Relaxed structures from a DFT study of gaseous RuEt(CO); name: carbonyl(ethyl)ruthenium

They can include metastable forms and fragments. An ion may have rearranged or come apart. Learned potentials proposed many of the starting structures.

The neutral form of RuEt(CO) (3 C, 5 H, 1 O and 1 Ru atoms, doublet), relaxed in ωB97X-D3(BJ):
10
pbc="F F F"
Ru -0.155 -0.939 0.943
C 1.312 0.452 -0.32
C -0.191 0.461 -0.49
H 1.733 1.387 0.049
H 1.866 0.117 -1.198
H 1.652 -0.303 0.483
H -0.664 1.408 -0.227
H -0.531 0.134 -1.474
C -1.941 -1.282 1.1
O -3.083 -1.435 1.134

The cation of RuEt(CO) (3 C, 5 H, 1 O and 1 Ru atoms, charge +1, singlet), relaxed in ωB97X-D3(BJ):
10
pbc="F F F"
Ru 0.015 -1.189 -0.672
C -0.368 0.076 1.006
C -1.065 0.537 -0.113
H 0.981 -1.497 0.465
H -0.861 -0.554 1.744
H 0.514 0.593 1.364
H -0.741 1.426 -0.642
H -2.113 0.271 -0.25
C 1.393 -0.164 -1.286
O 2.246 0.501 -1.617

The anion of RuEt(CO) (3 C, 5 H, 1 O and 1 Ru atoms, charge -1, singlet), relaxed in ωB97X-D3(BJ):
10
pbc="F F F"
Ru -0.173 -0.95 0.945
C 1.304 0.441 -0.315
C -0.205 0.462 -0.49
H 1.731 1.378 0.05
H 1.859 0.114 -1.198
H 1.646 -0.311 0.482
H -0.654 1.428 -0.239
H -0.526 0.157 -1.491
C -1.904 -1.299 1.125
O -3.076 -1.422 1.13
